Relaxed surfaces of La2O3 (P21/m)

Miller indices refer to the conventional cell with roughly a = 14.9 Å, b = 3.9 Å, c = 18.4 Å, beta = 114.2°. A slab's termination, or an adsorbate's site, needn't be the most stable one. Unless it was free, the lattice is the bulk crystal's, which may come from another functional.

A (21-1) slab (80 La and 120 O atoms), relaxed in r2SCAN with the first 88 atoms held:
200
Lattice="16.9014 0 0 -7.9765 17.0633 0 0 0 30.3527" pbc="T T F"
O 4.863 12.391 12.076
O 13.296 0.256 12.24
La -2.955 16.891 12.337
O 13.742 4.959 12.402
La 9.626 11.606 12.363
O 1.345 11.005 12.459
O 1.631 15.965 12.535
La -6.672 15.401 12.618
O 10.171 3.513 12.758
O -2.061 14.62 12.827
O -2.044 9.448 12.91
La 6.574 13.726 12.935
O 6.463 2.169 13.043
La -1.959 7.07 12.987
O -5.745 13.206 13.125
La 2.899 12.574 13.234
O 2.737 0.719 13.32
La 11.336 5.765 13.324
O 2.981 5.323 13.379
O 7.704 11.692 13.543
La -0.652 11.25 13.598
O 7.947 16.295 13.602
La 7.785 4.44 13.688
O -0.472 3.808 13.797
La -4.258 9.944 13.934
O 4.221 14.845 13.879
La 4.11 3.288 13.987
O 12.729 7.567 14.012
O 12.746 2.394 14.095
O 0.514 13.501 14.164
La 0.455 1.614 14.303
O 9.053 1.049 14.387
O 9.34 6.01 14.463
O -3.057 12.056 14.52
La 13.639 0.123 14.585
La 1.059 5.408 14.559
O -2.611 16.758 14.682
O 5.822 4.624 14.846
La 14.349 3.905 14.895
La 1.973 15.846 14.879
O 10.594 10.805 15.038
O -6.322 15.382 14.966
O 2.022 3.234 15.084
La 10.663 2.522 15.191
La -1.738 14.542 15.161
O -1.669 6.258 15.314
O 6.903 13.829 15.269
O 15.247 1.681 15.387
La 6.952 1.218 15.474
O 3.103 12.44 15.507
La -5.424 13.159 15.457
O 11.536 0.305 15.671
O 11.982 5.008 15.833
La 7.866 11.655 15.794
La -4.714 16.94 15.768
O -0.415 11.054 15.89
La 8.47 15.45 16.049
O -0.128 16.014 15.966
O 8.411 3.562 16.189
O -3.804 9.496 16.341
O -3.821 14.669 16.258
La 13.183 7.119 16.418
La 4.815 13.775 16.366
O 4.704 2.218 16.474
O 9.397 13.255 16.556
La 1.14 12.623 16.664
O 0.978 0.768 16.75
O 1.221 5.372 16.81
La 9.577 5.814 16.754
La -2.411 11.299 17.029
O 5.944 11.741 16.974
O 6.188 16.344 17.033
La 6.026 4.489 17.119
O 14.67 3.857 17.227
O 2.462 14.894 17.31
La 2.351 3.337 17.418
O 10.969 7.616 17.443
La 10.884 9.993 17.365
O 10.986 2.443 17.526
O -1.246 13.55 17.595
La 15.597 1.663 17.734
O 7.294 1.098 17.818
O 7.58 6.059 17.894
La 11.88 0.172 18.016
La -0.701 5.457 17.99
O -4.817 12.105 17.951
O -4.371 16.807 18.113
O 4.062 4.673 18.277
O 0.847 16.677 7.954
O -2.835 15.149 8.079
O -6.382 13.691 8.396
La 1.831 14.46 8.415
O -3.247 10.958 8.514
La -2.132 13.03 8.58
O 2.508 12.212 8.668
La 10.372 1.055 8.775
O 6.59 12.558 8.768
La -1.301 16.669 8.879
La 11.412 11.663 8.984
O 3.378 15.879 9.075
La -4.98 15.381 9.22
O -0.299 14.311 9.291
O -1.563 5.137 9.466
La 8.378 13.642 9.487
O 11.602 3.483 9.632
O 8.493 2.174 9.749
O -0.254 9.371 9.729
O 4.792 4.818 9.819
La -0.385 7.025 9.757
La 4.764 12.859 9.789
O -4.021 13.282 9.783
O 4.584 0.665 9.981
La 13.158 5.43 10.052
O 9.476 11.609 10.096
La 1.03 11.263 10.198
O -7.03 16.362 10.288
O 1.43 3.636 10.371
La 9.584 4.34 10.419
La 5.913 3.109 10.517
La -2.513 9.902 10.485
O -2.507 7.509 10.579
O 14.594 2.168 10.713
O 6.089 14.806 10.727
La 2.242 1.517 10.906
O 10.822 0.893 10.968
O -1.274 12.031 11.006
O 2.218 13.669 10.976
La 3.007 5.149 11.054
O 11.099 6.003 11.059
O -0.833 16.644 11.136
La 15.409 0.044 11.2
La -0.704 3.745 11.323
O 7.544 4.531 11.434
O -4.552 15.345 11.535
La 3.75 15.754 11.455
O -4.593 10.821 11.603
La 12.513 2.381 11.716
O 3.869 3.069 11.705
La 0.047 14.469 11.736
O 0.044 6.297 11.845
O 8.714 13.755 11.805
O 0.165 1.558 11.976
La 8.714 1.111 12.064
La -3.673 13.123 12.084
La 12.598 3.94 18.269
La 0.211 15.953 18.288
O 8.76 15.505 18.376
O 0.211 3.308 18.548
O 8.881 10.767 18.508
La 8.878 2.594 18.617
O 5.056 13.994 18.648
La -3.588 14.683 18.637
O 13.518 6.242 18.75
O 13.477 1.718 18.818
La 5.175 1.31 18.898
O 1.381 12.532 18.918
La 9.629 13.318 19.03
O 9.758 0.419 19.216
La -6.484 17.02 19.153
O 10.199 5.032 19.347
O -2.174 11.06 19.294
La 5.918 11.914 19.299
O 6.707 3.394 19.376
La 6.683 15.546 19.446
O -1.897 16.171 19.385
O 2.836 2.257 19.626
O -5.669 14.895 19.64
O 11.432 9.554 19.773
La 3.012 13.954 19.836
La 11.438 7.161 19.867
La -0.659 12.724 19.933
O 7.495 13.428 19.981
O 15.955 0.701 20.065
La 7.895 5.801 20.155
O -0.551 5.454 20.257
La -4.233 11.633 20.301
O 4.341 16.398 20.372
O 4.133 12.245 20.533
O 12.946 3.781 20.57
La 4.161 4.204 20.564
O 9.179 7.692 20.623
La 9.31 10.038 20.595
O 0.432 14.889 20.604
O -2.677 13.58 20.721
La 0.547 3.421 20.866
O 10.488 11.926 20.887
La 13.905 1.683 21.133
O 9.224 2.753 21.062
O 5.547 1.184 21.278
La -2.487 5.4 21.368
La 10.226 0.395 21.473
O 2.335 4.505 21.585
La -1.447 16.008 21.578
O 6.417 4.851 21.685
La 11.057 4.033 21.773
O 12.172 6.105 21.838
La 7.094 2.604 21.937
O 15.307 3.372 21.957
O 11.76 1.914 22.274
O 8.078 0.386 22.399
